Relaxed surfaces of HfBeSi (P63/mmc)

Miller indices refer to the conventional cell with roughly a = 3.7 Å, c = 7.1 Å. A slab's termination, or an adsorbate's site, needn't be the most stable one. Unless it was free, the lattice is the bulk crystal's, which may come from another functional.

A (11-20) slab with O added as an adsorbate (Be8Hf8OSi8), relaxed in RPBE with the first 12 atoms held:
25
Lattice="6.4651 0 0 0 7.1818 0 0 0 20.5989" pbc="T T F"
Si 4.382 1.795 6.11
Si 2.083 5.386 6.11
Be 2.127 1.795 6.182
Be 4.338 5.386 6.182
Hf 0 0 6.401
Hf 0 3.591 6.401
Hf 3.233 0 8.064
Si 1.074 1.795 8.115
Be 5.356 1.795 8.102
Hf 3.233 3.591 8.064
Be 1.109 5.386 8.102
Si 5.392 5.386 8.115
Si 4.304 1.795 9.94
Be 2.125 1.796 10.012
Hf 6.441 3.602 10.017
Si 2.159 5.386 10.025
Be 4.335 5.386 10.01
Hf 6.442 7.171 10.017
Hf 3.282 0.106 11.821
Hf 3.283 3.485 11.821
Si 1.097 1.797 11.956
Be 5.378 1.794 11.965
Be 1.113 5.384 11.965
Si 5.341 5.387 11.986
O 4.128 1.795 12.877
